Relaxed structures from a DFT study of a regular Si-Si bond near the interface of Si4O5N2 on Si(001)

They can include metastable forms and reference structures, such as a clean host or a free molecule. Learned potentials proposed many of the starting structures, and made any amorphous part.

A reaction's end (H8N22O55Si154), relaxed in r2SCAN:
239
Lattice="11.5491 0 0 0 11.5491 0 -0.5436 -0.5228 28.8671" pbc="T T T"
H 6.537 1.537 0.009
O 10.912 7.238 0.172
O 0.377 11.407 0.254
O 3.302 11.389 0.256
Si 9.277 3.768 0.471
Si 10.278 11.409 0.463
Si 4.944 11.307 0.561
Si 2.296 3.642 0.652
H 6.51 4.128 0.661
O 5.083 6.075 0.727
Si 4.552 7.596 0.688
Si 5.233 3.44 1.015
Si 9.459 7.425 0.998
Si 2.243 7.673 0.996
Si 1.841 11.422 1.067
Si 9.514 1.772 1.798
O 5.496 8.158 1.891
Si 9.537 9.577 1.935
Si 1.727 5.607 2
Si 5.441 1.511 2.227
Si 1.835 1.893 2.2
Si 9.224 5.472 2.163
Si 5.247 5.357 2.251
Si 5.508 9.759 2.281
Si 1.794 9.508 2.354
Si 7.554 1.748 3.3
Si 11.333 1.892 3.377
Si 11.293 5.569 3.362
Si 7.599 9.697 3.377
Si 7.289 5.646 3.451
Si 11.315 9.496 3.498
Si 3.456 5.726 3.622
Si 3.633 1.803 3.676
Si 3.648 9.676 3.733
Si 7.458 7.658 4.708
Si 11.329 -0.062 4.77
Si 7.567 -0.039 4.835
Si 7.455 3.692 4.756
Si 11.331 3.738 4.833
Si 11.295 7.521 4.776
Si 3.629 3.781 4.938
Si 3.606 7.659 4.939
Si 3.593 -0.026 5.082
Si 9.367 7.579 6.134
Si 5.626 -0.083 6.226
Si 9.457 -0.071 6.203
Si 1.681 3.727 6.247
Si 5.592 3.719 6.222
Si 9.381 3.735 6.164
Si 1.642 7.603 6.214
Si 5.592 7.611 6.187
Si 1.614 -0.072 6.268
Si 9.387 5.669 7.536
Si 9.416 9.515 7.52
Si 1.672 1.824 7.623
Si 5.586 1.808 7.596
Si 9.424 1.831 7.577
Si 1.695 5.676 7.582
Si 5.608 5.674 7.552
Si 1.637 9.528 7.565
Si 5.579 9.525 7.562
Si 3.639 1.785 8.921
Si 7.501 1.797 8.944
Si 3.657 5.669 8.914
Si 7.5 5.668 8.944
Si 11.314 5.671 8.936
Si 3.603 9.528 8.872
Si 7.504 9.528 8.914
Si 11.306 9.529 8.94
Si 11.323 1.815 8.977
Si 3.624 -0.138 10.285
Si 7.493 -0.124 10.324
Si 11.335 -0.121 10.337
Si 3.653 3.709 10.259
Si 7.493 3.718 10.276
Si 11.342 3.734 10.306
Si 3.627 7.627 10.256
Si 7.504 7.616 10.281
Si 11.343 7.619 10.289
Si 1.745 3.685 11.64
Si 5.568 3.712 11.628
Si 9.405 3.674 11.626
Si 9.43 7.632 11.639
Si 5.555 7.686 11.608
Si 1.736 -0.145 11.695
Si 5.533 -0.135 11.663
Si 9.418 -0.124 11.699
Si 1.721 7.584 11.663
Si 5.513 5.72 12.849
Si 9.454 5.639 12.853
Si 5.539 1.782 13.018
Si 1.737 5.61 12.969
Si 1.727 1.779 13.065
Si 9.417 1.789 13.067
Si 1.783 9.485 13.086
Si 5.592 9.545 13.112
Si 9.423 9.518 13.083
Si 7.488 5.791 14.051
Si -0.233 5.454 14.252
Si 3.677 5.689 14.317
Si -0.201 1.723 14.444
Si 7.455 1.742 14.388
Si 3.656 1.827 14.444
Si -0.172 9.437 14.402
Si 3.695 9.473 14.534
Si 7.533 9.638 14.521
Si 7.308 3.873 15.295
Si -0.137 7.379 15.528
Si 7.508 7.563 15.601
Si -0.195 -0.225 15.816
Si 3.727 -0.09 15.824
Si -0.274 3.624 15.835
Si 3.602 3.82 15.754
Si 3.722 7.486 15.884
Si 7.611 -0.004 16.059
Si 9.059 3.863 16.743
Si 5.612 4.447 16.82
Si 9.475 7.091 16.769
Si 1.671 6.887 16.932
Si 1.74 0.172 17.035
Si 5.767 6.8 16.962
H 1.719 1.67 17.061
Si 1.692 4.376 17.069
Si 5.578 -0.044 17.316
N 9.289 5.433 17.401
Si 9.673 -0.037 17.484
O 8.304 2.764 17.782
O 1.359 7.847 18.238
O 5.372 10.104 18.215
N 5.656 1.337 18.438
O 6.04 3.946 18.364
N 9.776 7.632 18.409
O 10.24 1.114 18.544
O 1.98 3.697 18.547
O 6.28 6.961 18.52
O 9.459 10.233 18.466
Si 6.907 2.592 18.616
Si 9.718 6.002 18.934
Si 1.852 -0.07 19.371
O 11.152 5.439 19.444
Si 9.382 8.927 19.418
N 3.57 -0.118 19.622
O 3.422 8.654 19.56
Si 4.437 9.925 19.557
Si 1.814 8.364 19.694
Si 4.55 1.307 19.8
Si 7.15 7.034 19.889
Si 10.877 1.307 20.043
N 1.054 1.471 19.958
Si 1.932 3.022 20.026
N 7.8 8.642 20.017
O 7.422 2.292 20.114
N 8.506 5.897 20.112
N 1.195 9.977 20.074
N 3.493 2.512 20.572
O 1.373 7.085 20.682
O 7.563 -0.329 20.829
Si 0.464 5.683 20.807
O 10.369 9.006 20.756
O 5.416 9.683 20.823
O 10.611 -0.023 20.915
O 10.169 2.486 20.91
H 6.165 6.793 20.944
O 1.342 4.279 20.969
Si 7.021 9.715 21.082
Si 7.062 1.164 21.247
Si -0.109 10.17 21.184
N 5.379 1.151 21.356
Si 9.042 5.607 21.714
N 10.775 5.828 22.024
H 2.913 0.503 22.08
Si 3.883 1.6 22.076
O 8.637 4.128 22.223
Si 9.276 2.648 22.278
O 8.02 1.627 22.466
O 8.129 6.652 22.541
O 7.333 9.225 22.61
O 0.5 10.316 22.689
Si 7.258 7.761 23.304
O 5.668 7.376 23.355
O 10.202 2.442 23.58
O 3.924 2.039 23.65
H 1.346 4.707 23.718
Si 11.002 6.093 23.716
O 10.845 7.674 24.084
Si 0.993 10.844 24.165
O 2.485 -0.088 24.328
H 7.069 4.362 24.302
N 0.904 5.398 24.311
O 3.256 8.061 24.325
O 9.692 5.457 24.454
O 0.075 0.531 24.636
Si 4.731 7.475 24.671
Si 3.571 0.982 24.883
Si 10.503 1.639 24.949
N 7.875 7.651 24.9
N 0.915 9.437 25.137
O 4.859 0.069 25.24
N 7.149 4.877 25.17
Si 8.433 6.006 25.311
O 4.63 5.986 25.351
Si 10.953 8.687 25.351
O 9.847 9.851 25.425
O 9.235 0.846 25.543
Si 2.243 8.466 25.55
N 5.416 8.554 25.816
N 7.326 10.418 25.88
O 10.97 2.726 26.044
Si 1.407 5.497 25.964
Si 7.104 8.728 25.998
Si 5.765 5.125 26.147
O 3.141 1.862 26.179
O 1.869 7.029 26.214
Si 8.92 10.949 26.186
Si 5.987 -0.173 26.384
O 2.544 4.408 26.369
O 6.759 1.274 26.474
N 5.163 3.619 26.715
O 10.912 7.858 26.733
O 3.017 9.343 26.655
N 8.9 6.08 26.943
Si 3.471 3.237 27.03
N 0.057 5.218 27.009
Si 4.522 9.093 27.169
Si 6.35 2.559 27.35
Si -0.321 3.58 27.384
O 6.313 5.975 27.427
Si 10.489 6.453 27.436
O 7.498 8.326 27.523
N 5.179 10.582 27.8
O 9.168 10.984 27.8
Si 7.653 6.746 27.94
O 7.64 3.162 28.091
O 0.886 2.841 28.154
O 4.456 7.906 28.25
O 5.445 1.677 28.435
O 10.061 3.593 28.483
H 1.174 7.41 28.512
N 3.321 3.093 28.766

A reaction's end (H8N22O55Si154), relaxed in r2SCAN:
239
Lattice="11.5491 0 0 0 11.5491 0 -0.5436 -0.5228 28.8671" pbc="T T T"
O 10.898 7.292 0.178
O 3.471 11.2 0.439
O 0.169 11.289 0.541
Si 9.282 3.83 0.58
O 5.138 6.002 0.581
Si 10.107 11.393 0.578
Si 2.205 3.584 0.678
Si 4.575 7.52 0.662
Si 5.09 11.199 0.681
Si 5.208 3.261 0.823
Si 1.83 11.424 0.855
Si 9.445 7.431 1.015
Si 2.274 7.601 1.01
Si 9.486 1.792 1.847
O 5.576 8.022 1.85
Si 5.465 5.219 2.03
Si 1.783 5.545 2.014
Si 9.473 9.539 2.007
Si 5.511 1.45 2.153
Si 1.839 1.796 2.168
Si 9.366 5.5 2.234
Si 1.807 9.517 2.245
Si 5.588 9.604 2.331
Si 7.565 1.728 3.317
Si 11.354 1.833 3.371
Si 11.397 5.546 3.423
Si 7.379 5.583 3.426
Si 3.639 5.54 3.498
Si 11.355 9.451 3.454
Si 7.611 9.596 3.476
Si 3.679 1.694 3.599
Si 3.652 9.56 3.67
Si 7.49 7.564 4.75
Si 7.574 -0.081 4.846
Si 7.484 3.645 4.766
Si 11.378 3.674 4.835
Si 3.677 7.514 4.84
Si 11.359 7.504 4.783
Si 11.356 11.427 4.754
Si 3.683 3.656 4.896
Si 3.633 11.417 5.022
Si 9.422 7.513 6.138
Si 1.736 3.663 6.225
Si 5.618 3.657 6.22
Si 9.421 3.685 6.161
Si 1.727 7.52 6.172
Si 5.607 7.539 6.184
Si 1.66 11.417 6.23
Si 5.636 11.409 6.221
Si 9.484 11.429 6.191
Si 9.429 5.612 7.541
Si 1.702 9.461 7.523
Si 9.444 9.463 7.508
Si 5.611 1.75 7.594
Si 1.717 1.759 7.6
Si 9.455 1.777 7.57
Si 1.737 5.613 7.566
Si 5.622 5.612 7.553
Si 5.603 9.465 7.551
Si 3.667 1.738 8.921
Si 7.53 1.744 8.936
Si 3.681 5.618 8.919
Si 7.526 5.617 8.934
Si 11.356 5.615 8.929
Si 3.636 9.482 8.87
Si 7.531 9.475 8.902
Si 11.355 9.47 8.901
Si 11.364 1.764 8.957
Si -0.177 -0.176 10.311
Si 3.651 -0.183 10.284
Si 7.519 -0.174 10.315
Si -0.174 3.68 10.296
Si 3.674 3.662 10.262
Si 7.516 3.67 10.268
Si -0.175 7.573 10.273
Si 3.65 7.583 10.255
Si 7.526 7.567 10.273
Si 1.766 3.644 11.643
Si 9.432 3.632 11.613
Si 5.593 3.673 11.626
Si 5.578 7.647 11.606
Si 9.458 7.593 11.626
Si 1.758 -0.184 11.69
Si 5.56 -0.173 11.66
Si 9.451 -0.168 11.68
Si 1.742 7.548 11.66
Si 9.476 5.601 12.841
Si 5.533 5.683 12.847
Si 5.56 1.746 13.016
Si 1.752 5.575 12.967
Si 1.742 1.741 13.064
Si 9.439 1.748 13.055
Si 1.799 9.451 13.085
Si 5.612 9.51 13.11
Si 9.444 9.481 13.074
Si 7.512 5.762 14.044
Si -0.219 5.427 14.252
Si 3.692 5.661 14.313
Si -0.189 1.697 14.444
Si 7.477 1.713 14.384
Si 3.672 1.8 14.441
Si -0.158 9.409 14.403
Si 3.711 9.448 14.531
Si 7.553 9.612 14.517
Si 7.326 3.847 15.291
Si -0.129 7.352 15.532
Si 7.527 7.536 15.594
Si -0.187 -0.248 15.816
Si 3.735 -0.112 15.823
Si -0.267 3.601 15.839
Si 3.61 3.796 15.752
Si 3.732 7.462 15.878
Si 7.62 -0.027 16.062
Si 9.065 3.847 16.753
Si 5.621 4.433 16.806
Si 9.485 7.072 16.78
Si 1.681 6.869 16.933
Si 1.746 0.161 17.032
Si 5.778 6.786 16.954
H 1.729 1.66 17.05
Si 1.7 4.36 17.071
Si 5.58 -0.054 17.319
N 9.285 5.416 17.418
Si 9.679 -0.052 17.486
O 8.303 2.747 17.788
O 1.367 7.833 18.237
O 5.362 10.098 18.221
N 5.651 1.33 18.443
O 6.04 3.941 18.355
N 9.772 7.62 18.422
O 10.24 1.104 18.546
O 6.282 6.961 18.513
O 9.473 10.222 18.473
Si 6.902 2.587 18.616
O 1.979 3.698 18.559
Si 9.7 5.992 18.953
Si 1.843 -0.068 19.369
Si 9.385 8.922 19.429
O 11.131 5.427 19.468
N 3.559 -0.117 19.63
O 3.414 8.653 19.572
Si 4.427 9.925 19.563
Si 1.805 8.36 19.694
Si 4.54 1.306 19.804
Si 7.135 7.046 19.892
Si 10.867 1.308 20.048
N 1.045 1.473 19.963
Si 1.92 3.026 20.038
N 7.797 8.649 20.021
O 7.405 2.307 20.121
N 8.484 5.908 20.13
N 1.184 9.976 20.066
N 3.483 2.514 20.581
O 1.356 7.088 20.687
O 7.558 -0.315 20.815
Si 0.444 5.688 20.825
O 10.369 9.011 20.774
O 5.411 9.691 20.825
O 10.604 -0.019 20.927
O 10.149 2.488 20.908
H 6.142 6.817 20.942
O 1.323 4.281 20.984
Si 7.016 9.73 21.077
Si 7.049 1.171 21.246
Si -0.105 10.178 21.191
N 5.368 1.148 21.36
Si 9.015 5.633 21.737
N 10.75 5.862 22.039
H 2.899 0.52 22.109
Si 3.88 1.607 22.083
O 8.627 4.144 22.236
Si 9.254 2.66 22.274
O 8 1.638 22.468
O 8.099 6.681 22.565
O 7.322 9.26 22.611
O 0.539 10.355 22.684
Si 7.233 7.805 23.324
O 5.643 7.421 23.373
O 10.174 2.44 23.577
O 3.95 2.048 23.659
H 1.268 4.743 23.745
Si 10.96 6.162 23.727
O 10.796 7.747 24.083
Si 1.01 10.877 24.171
H 7.081 4.377 24.33
N 0.859 5.465 24.325
O 3.233 8.093 24.35
O 2.517 -0.075 24.388
O 9.652 5.526 24.468
O 0.061 0.548 24.636
Si 4.711 7.504 24.694
Si 3.595 1.031 24.915
N 7.841 7.738 24.924
Si 10.486 1.657 24.95
N 0.889 9.475 25.143
N 7.113 4.943 25.166
Si 8.388 6.077 25.325
O 4.917 0.254 25.427
O 4.598 6.014 25.368
Si 10.914 8.746 25.364
O 9.807 9.912 25.48
O 9.217 0.912 25.624
Si 2.21 8.499 25.563
N 5.381 8.605 25.832
O 11.012 2.764 25.998
Si 1.353 5.544 25.978
Si 7.064 8.821 26.034
N 7.277 10.541 25.993
O 3.034 1.915 26.163
Si 5.735 5.136 26.16
O 1.834 7.068 26.233
Si 8.893 11.008 26.268
O 2.472 4.444 26.387
Si 5.955 -0.093 26.649
O 10.902 7.893 26.732
O 2.974 9.391 26.673
N 5.099 3.66 26.782
Si 3.413 3.282 27.02
N 0.011 5.244 27.03
N 8.873 6.143 26.951
Si 4.475 9.097 27.192
O 6.507 1.296 27.279
Si -0.399 3.61 27.362
O 6.292 6.028 27.408
Si 10.458 6.502 27.446
H 2.158 0.1 27.512
O 7.464 8.373 27.55
H 0.939 1.022 27.839
O 1.259 0.093 27.871
Si 6.089 2.743 27.918
N 5.155 10.525 27.887
O 9.137 11.019 27.872
Si 7.623 6.785 27.951
O 0.733 2.788 28.194
O 4.392 7.888 28.24
O 9.909 3.568 28.359
O 7.442 3.451 28.45
H 1.234 7.239 28.501
N 3.192 2.97 28.729

A reaction's end (H8N22O55Si154), relaxed in r2SCAN:
239
Lattice="11.5491 0 0 0 11.5491 0 -0.5436 -0.5228 28.8671" pbc="T T T"
H 6.287 3.083 0.241
O 10.92 7.276 0.162
O 3.227 11.067 0.271
O 0.358 11.345 0.294
Si 4.883 11.37 0.476
Si 10.264 11.4 0.49
Si 2.158 3.651 0.645
Si 9.317 3.84 0.566
O 5.236 5.981 0.626
Si 4.619 7.479 0.659
Si 4.918 3.029 0.956
Si 9.469 7.441 0.998
Si 2.303 7.583 1.026
Si 1.817 11.286 1.099
Si 9.546 1.784 1.814
O 5.595 8.117 1.789
Si 5.414 5.115 2.043
Si 1.723 5.558 2.042
Si 9.523 9.575 1.959
Si 5.512 9.745 2.143
Si 1.888 1.817 2.176
Si 9.304 5.515 2.227
Si 5.541 1.341 2.382
Si 1.782 9.401 2.403
Si 7.561 9.69 3.35
Si 7.63 1.772 3.367
Si 11.384 1.859 3.376
Si 7.322 5.594 3.431
Si 11.336 5.561 3.434
Si 3.605 5.563 3.504
Si 11.303 9.443 3.521
Si 3.669 1.749 3.697
Si 3.703 9.603 3.679
Si 7.457 7.636 4.677
Si 7.593 -0.07 4.839
Si 7.509 3.687 4.798
Si 3.679 7.548 4.836
Si 11.31 7.497 4.824
Si 11.357 11.449 4.772
Si 11.369 3.695 4.852
Si 3.662 3.718 4.95
Si 3.613 11.435 5.062
Si 9.362 7.54 6.135
Si 9.482 -0.109 6.205
Si 5.624 3.684 6.234
Si 9.426 3.712 6.195
Si 1.718 7.545 6.167
Si 5.611 7.567 6.17
Si 5.644 11.433 6.217
Si 1.717 3.699 6.259
Si 1.645 11.427 6.264
Si 1.684 9.47 7.541
Si 5.599 9.488 7.547
Si 9.435 9.478 7.519
Si 1.705 1.782 7.615
Si 5.609 1.769 7.597
Si 9.447 1.792 7.582
Si 5.631 5.643 7.554
Si 9.412 5.647 7.555
Si 1.725 5.651 7.582
Si 3.663 1.757 8.922
Si 7.522 1.763 8.946
Si 3.682 5.643 8.918
Si 11.343 5.655 8.94
Si 3.632 9.499 8.869
Si 7.521 9.495 8.909
Si 11.342 9.481 8.917
Si 11.354 1.782 8.97
Si 7.518 5.637 8.952
Si -0.186 -0.16 10.319
Si 3.646 -0.165 10.283
Si 7.511 -0.156 10.322
Si -0.184 3.706 10.296
Si 3.672 3.684 10.259
Si 7.509 3.687 10.278
Si -0.183 7.595 10.296
Si 3.649 7.604 10.258
Si 7.522 7.589 10.283
Si 1.762 3.665 11.638
Si 5.585 3.689 11.631
Si 9.427 3.65 11.619
Si 9.449 7.612 11.64
Si 5.574 7.665 11.612
Si 1.755 -0.168 11.691
Si 5.552 -0.157 11.663
Si 9.444 -0.152 11.686
Si 1.743 7.566 11.666
Si 9.471 5.616 12.848
Si 5.529 5.7 12.85
Si 5.553 1.762 13.019
Si 1.75 5.59 12.968
Si 1.739 1.76 13.061
Si 9.436 1.765 13.058
Si 1.801 9.469 13.087
Si 5.607 9.528 13.114
Si 9.439 9.5 13.082
Si 7.506 5.775 14.048
Si -0.22 5.439 14.252
Si 3.689 5.675 14.315
Si -0.189 1.71 14.443
Si 7.472 1.727 14.384
Si 3.667 1.814 14.441
Si -0.157 9.423 14.4
Si 3.709 9.463 14.535
Si 7.546 9.629 14.52
Si 7.319 3.858 15.292
Si -0.127 7.367 15.526
Si 7.521 7.552 15.593
Si -0.185 -0.238 15.814
Si 3.734 -0.097 15.825
Si -0.267 3.612 15.839
Si 3.608 3.809 15.752
Si 3.729 7.476 15.879
Si 7.617 -0.011 16.063
Si 9.063 3.857 16.748
Si 5.617 4.442 16.81
Si 9.484 7.09 16.769
Si 1.679 6.881 16.932
Si 1.746 0.17 17.034
Si 5.775 6.796 16.95
H 1.725 1.669 17.055
Si 1.7 4.37 17.07
Si 5.579 -0.04 17.322
N 9.29 5.431 17.4
Si 9.679 -0.043 17.478
O 8.303 2.766 17.793
O 1.362 7.85 18.232
O 5.364 10.109 18.22
O 6.037 3.951 18.36
N 9.779 7.633 18.413
O 10.246 1.117 18.53
N 5.652 1.339 18.45
O 6.281 6.97 18.508
O 9.47 10.235 18.471
Si 6.902 2.598 18.62
O 1.988 3.702 18.554
Si 9.712 6.001 18.933
Si 1.848 -0.062 19.37
O 11.146 5.434 19.442
Si 9.389 8.93 19.424
N 3.563 -0.111 19.637
O 3.414 8.661 19.565
Si 4.429 9.931 19.561
Si 1.805 8.371 19.69
Si 4.543 1.313 19.814
Si 7.144 7.043 19.88
Si 10.871 1.318 20.032
N 1.05 1.48 19.959
Si 1.928 3.03 20.033
N 7.802 8.649 20.017
O 7.406 2.309 20.124
N 8.493 5.901 20.105
N 1.187 9.985 20.07
N 3.487 2.521 20.588
O 1.362 7.092 20.678
O 7.553 -0.317 20.816
Si 0.454 5.691 20.803
O 10.37 9.021 20.771
O 5.412 9.688 20.823
O 10.597 -0.009 20.906
O 10.154 2.498 20.891
H 6.157 6.805 20.932
O 1.331 4.287 20.974
Si 7.017 9.726 21.073
Si 7.051 1.172 21.247
Si -0.108 10.195 21.187
N 5.37 1.157 21.372
Si 9.027 5.62 21.706
N 10.756 5.853 22.009
H 2.905 0.529 22.119
Si 3.881 1.621 22.095
O 8.629 4.139 22.221
Si 9.262 2.657 22.26
O 8.009 1.634 22.465
O 8.123 6.671 22.534
O 7.323 9.247 22.606
O 0.525 10.398 22.681
O 5.667 7.369 23.328
Si 7.251 7.782 23.296
O 10.189 2.432 23.557
O 3.937 2.071 23.672
H 1.283 4.715 23.702
Si 10.974 6.141 23.695
O 10.823 7.722 24.068
Si 0.999 10.899 24.176
H 7.082 4.388 24.292
N 0.875 5.44 24.278
O 3.245 8.043 24.289
O 2.499 -0.037 24.391
O 9.672 5.499 24.44
Si 4.723 7.459 24.638
O 0.052 0.556 24.675
Si 3.582 1.05 24.929
Si 10.462 1.661 24.947
N 7.867 7.699 24.893
N 0.902 9.473 25.112
N 7.148 4.898 25.164
O 4.623 5.966 25.321
Si 8.42 6.05 25.306
Si 10.932 8.736 25.337
O 4.907 0.252 25.4
O 9.819 9.899 25.419
Si 2.228 8.486 25.502
O 9.178 0.897 25.574
N 5.407 8.531 25.783
Si 1.362 5.547 25.928
N 7.285 10.493 25.947
O 10.918 2.787 26.002
Si 7.081 8.775 25.997
Si 5.768 5.14 26.14
O 3.072 1.941 26.204
O 1.819 7.071 26.179
Si 8.898 10.983 26.215
O 2.518 4.476 26.316
Si 5.936 -0.184 26.596
O 3.019 9.348 26.596
O 10.898 7.906 26.72
N 5.135 3.649 26.786
N 8.901 6.122 26.931
Si 3.414 3.341 27.028
N 0.037 5.251 26.992
O 6.54 1.22 27.204
Si 4.491 8.99 27.151
Si -0.379 3.621 27.353
O 6.324 6.008 27.393
Si 10.484 6.5 27.426
O 7.487 8.351 27.516
Si 6.259 2.719 27.679
N 5.172 10.402 27.823
O 9.191 10.997 27.816
Si 7.656 6.774 27.933
H 3.392 0.96 27.997
O 0.774 2.815 28.141
O 4.343 7.743 28.147
O 7.557 3.416 28.294
O 9.997 3.653 28.436
H 1.245 7.297 28.532
O 4.082 0.95 28.68
N 3.178 3.229 28.746

A reaction's end (H8N22O55Si154), relaxed in HSE06:
239
Lattice="11.5491 0 0 0 11.5491 0 -0.5436 -0.5228 28.8671" pbc="T T T"
H 7.642 0.526 0.02
O 10.922 7.287 0.155
O 3.304 11.307 0.348
O 0.424 11.354 0.323
Si 10.326 11.411 0.522
Si 9.309 3.825 0.588
O 5.147 6.037 0.61
Si 4.947 11.254 0.627
O 7.725 11.299 0.586
Si 2.192 3.567 0.67
Si 4.573 7.547 0.669
Si 5.173 3.297 0.846
Si 9.495 7.455 1.013
Si 2.277 7.589 1.046
Si 1.857 11.35 1.146
Si 9.61 1.785 1.846
O 5.574 8.085 1.834
Si 1.803 5.527 2.049
Si 9.616 9.576 2.003
Si 5.482 1.462 2.145
Si 5.469 5.251 2.053
Si 1.858 1.831 2.25
Si 9.384 5.517 2.233
Si 5.556 9.67 2.299
Si 1.838 9.425 2.409
Si 7.599 1.724 3.265
Si 11.383 1.865 3.441
Si 7.398 5.605 3.43
Si 11.408 5.556 3.444
Si 7.645 9.643 3.398
Si 3.655 5.568 3.528
Si 3.711 1.733 3.65
Si 11.374 9.44 3.559
Si 3.715 9.566 3.754
Si 7.506 3.645 4.742
Si 7.511 7.611 4.719
Si 7.596 -0.067 4.819
Si 11.371 7.484 4.843
Si 11.38 11.448 4.803
Si 3.712 3.692 4.933
Si 11.391 3.707 4.882
Si 3.711 7.517 4.893
Si 3.655 11.45 5.064
Si 9.486 -0.104 6.199
Si 5.658 3.675 6.228
Si 9.421 3.701 6.174
Si 1.751 7.529 6.208
Si 9.416 7.528 6.153
Si 5.655 7.555 6.198
Si 5.674 11.428 6.226
Si 1.682 -0.113 6.268
Si 1.76 3.689 6.254
Si 1.718 9.476 7.546
Si 9.453 9.481 7.516
Si 1.735 1.783 7.623
Si 5.637 1.767 7.6
Si 9.463 1.793 7.578
Si 1.759 5.628 7.598
Si 5.66 5.627 7.564
Si 9.428 5.627 7.554
Si 5.628 9.485 7.558
Si 3.691 1.755 8.927
Si 3.712 5.635 8.929
Si 11.363 5.634 8.936
Si 3.659 9.499 8.877
Si 7.547 9.493 8.915
Si 11.364 9.489 8.909
Si 7.546 1.761 8.95
Si 11.373 1.782 8.964
Si 7.543 5.632 8.96
Si -0.168 -0.158 10.316
Si 3.667 -0.165 10.289
Si 7.532 -0.157 10.325
Si -0.167 3.698 10.3
Si 3.694 3.678 10.267
Si 7.529 3.683 10.281
Si -0.168 7.592 10.277
Si 3.668 7.601 10.259
Si 7.539 7.587 10.285
Si 9.444 3.648 11.62
Si 1.779 3.663 11.638
Si 5.606 3.686 11.632
Si 9.469 7.614 11.632
Si 5.59 7.667 11.612
Si 1.77 -0.166 11.69
Si 5.572 -0.157 11.665
Si 9.463 -0.15 11.686
Si 1.754 7.566 11.656
Si 9.487 5.62 12.839
Si 5.542 5.699 12.842
Si 5.568 1.761 13.018
Si 1.761 5.593 12.961
Si 1.751 1.761 13.06
Si 9.447 1.766 13.056
Si 1.807 9.467 13.081
Si 5.62 9.528 13.113
Si 9.452 9.5 13.078
Si 7.519 5.78 14.033
Si -0.209 5.446 14.246
Si 3.701 5.676 14.303
Si -0.181 1.718 14.439
Si 7.484 1.729 14.381
Si 3.678 1.816 14.435
Si -0.149 9.426 14.4
Si 3.716 9.462 14.526
Si 7.558 9.631 14.516
Si 7.33 3.866 15.279
Si -0.125 7.369 15.529
Si 7.53 7.548 15.58
Si 3.613 3.813 15.739
Si -0.186 -0.227 15.806
Si 3.732 -0.096 15.813
Si -0.266 3.624 15.829
Si 3.74 7.472 15.864
Si 7.616 -0.007 16.057
Si 9.063 3.867 16.746
Si 5.624 4.45 16.79
Si 9.481 7.082 16.769
Si 5.784 6.8 16.942
Si 1.691 6.878 16.917
Si 1.745 0.197 17.015
H 1.729 1.696 17.01
Si 1.702 4.378 17.051
Si 5.57 -0.033 17.313
N 9.284 5.433 17.415
Si 9.674 -0.032 17.471
O 8.293 2.763 17.767
O 1.389 7.835 18.225
O 5.351 10.124 18.214
O 6.034 3.952 18.334
N 5.639 1.352 18.425
N 9.749 7.643 18.406
O 9.459 10.24 18.449
O 10.233 1.121 18.529
O 1.97 3.72 18.54
O 6.286 6.984 18.499
Si 6.894 2.601 18.597
Si 9.687 6.02 18.948
Si 1.838 -0.042 19.35
Si 9.374 8.948 19.414
O 11.116 5.462 19.463
N 3.551 -0.092 19.611
O 3.411 8.679 19.572
Si 4.418 9.953 19.556
Si 1.805 8.378 19.681
Si 4.53 1.332 19.786
N 1.036 1.497 19.939
Si 7.131 7.077 19.881
Si 10.861 1.325 20.03
Si 1.91 3.05 20.016
N 7.791 8.679 20.018
N 1.181 9.997 20.035
O 7.399 2.313 20.098
N 8.474 5.941 20.128
N 3.469 2.534 20.559
O 1.345 7.113 20.676
O 10.37 9.035 20.744
O 7.543 -0.297 20.836
Si 0.433 5.714 20.814
O 5.401 9.718 20.815
O 10.604 -0.005 20.898
O 10.139 2.491 20.902
H 6.133 6.852 20.93
O 1.313 4.306 20.96
Si 7.002 9.748 21.079
Si 7.034 1.195 21.234
Si -0.103 10.198 21.163
N 5.354 1.181 21.337
Si 9.002 5.655 21.73
N 10.737 5.877 22.029
H 2.894 0.528 22.078
Si 3.861 1.628 22.059
O 8.626 4.161 22.215
Si 9.243 2.676 22.264
O 7.977 1.672 22.455
O 8.082 6.692 22.569
O 7.29 9.261 22.61
O 0.542 10.381 22.65
Si 7.205 7.81 23.323
O 5.622 7.415 23.371
O 3.914 2.074 23.627
O 10.155 2.45 23.57
H 1.24 4.725 23.713
Si 10.94 6.154 23.719
O 10.783 7.736 24.073
Si 0.995 10.894 24.145
N 0.833 5.437 24.302
O 3.212 8.066 24.328
O 2.495 -0.046 24.36
H 7.074 4.371 24.365
O 9.624 5.541 24.462
O 0.031 0.547 24.613
Si 4.693 7.503 24.691
Si 3.564 1.064 24.892
Si 10.471 1.664 24.941
N 7.799 7.752 24.932
N 0.863 9.479 25.093
N 7.105 4.953 25.189
Si 8.369 6.098 25.325
Si 10.892 8.752 25.334
O 4.917 0.301 25.365
O 4.605 6.029 25.394
O 9.762 9.898 25.418
Si 2.166 8.479 25.517
O 9.19 0.911 25.587
N 5.346 8.629 25.819
O 10.992 2.76 25.995
Si 1.328 5.528 25.952
Si 7.025 8.836 26.042
O 3.043 1.959 26.132
N 7.26 10.557 26.064
Si 5.735 5.148 26.189
O 1.781 7.058 26.19
Si 8.908 11.01 26.248
O 2.466 4.464 26.388
Si 5.879 -0.081 26.619
O 2.907 9.349 26.641
O 10.885 7.918 26.713
N 5.097 3.675 26.81
N 8.863 6.192 26.945
Si 3.397 3.293 27.021
N -0.016 5.246 26.994
Si 4.398 9.1 27.163
O 6.438 1.269 27.346
Si -0.412 3.61 27.355
O 6.301 6.035 27.438
Si 10.46 6.517 27.42
O 7.408 8.399 27.576
N 5.012 10.555 27.829
O 9.32 11.008 27.815
Si 6.056 2.752 27.955
Si 7.628 6.807 27.965
O 0.703 2.85 28.229
O 4.353 7.903 28.23
O 9.865 3.603 28.314
O 7.428 3.388 28.512
H 1.218 7.295 28.553
N 3.179 2.998 28.733
H 7.121 10.03 28.837
